Relaxed point defects in Nb2C (P-3m1)

Each is one defect in a periodic cell, named by the atoms that it adds and removes. Nearby atoms may have rearranged, and its site needn't be the most stable one. Unless it was free, the lattice is the bulk crystal's, which may come from another functional.

Rh in place of one Nb atom (C18Nb35Rh), relaxed in r2SCAN:
54
Lattice="-9.3998 0 0 4.6999 -8.1405 0 0 0 9.9658" pbc="T T T"
C -1.579 -8.134 0.005
C 1.579 -8.134 0.005
C 0 -5.432 0.015
C -7.829 -2.711 0.015
C -4.7 -2.727 0.005
C -1.571 -2.711 0.015
Rh -4.7 -6.331 1.202
Nb -4.7 -0.904 1.217
Nb -1.599 -6.326 1.251
Nb 1.599 -6.326 1.251
Nb -6.256 -3.649 1.251
Nb -3.144 -3.649 1.251
Nb 0 -3.618 1.26
Nb -7.854 -0.88 1.251
Nb -1.546 -0.88 1.251
Nb -3.151 -7.226 3.722
Nb 0 -7.23 3.722
Nb 3.151 -7.226 3.722
Nb -4.7 -4.543 3.722
Nb -1.564 -4.521 3.747
Nb 1.564 -4.521 3.747
Nb -6.272 -1.812 3.722
Nb -3.128 -1.812 3.722
Nb 0 -1.812 3.747
C -1.57 -8.138 4.968
C 1.57 -8.138 4.968
C -3.132 -5.426 4.981
C 0 -5.427 4.991
C 3.132 -5.426 4.981
C -4.7 -2.718 4.968
C -1.567 -2.713 4.991
C 1.567 -2.713 4.991
C 0 -0.001 4.981
Nb -4.7 -6.331 6.231
Nb -1.572 -6.335 6.227
Nb 1.572 -6.335 6.227
Nb -6.261 -3.621 6.227
Nb -3.139 -3.621 6.227
Nb 0 -3.618 6.246
Nb -7.833 -0.898 6.227
Nb -4.7 -0.904 6.218
Nb -1.567 -0.898 6.227
Nb -3.151 -7.226 8.746
Nb 0 -7.234 8.728
Nb 3.151 -7.226 8.746
Nb -4.7 -4.543 8.746
Nb -1.556 -4.516 8.715
Nb 1.556 -4.516 8.715
Nb -6.268 -1.81 8.728
Nb -3.131 -1.81 8.728
Nb 0 -1.822 8.715
C -3.101 -5.408 9.955
C 3.101 -5.408 9.955
C 0 -0.037 9.955
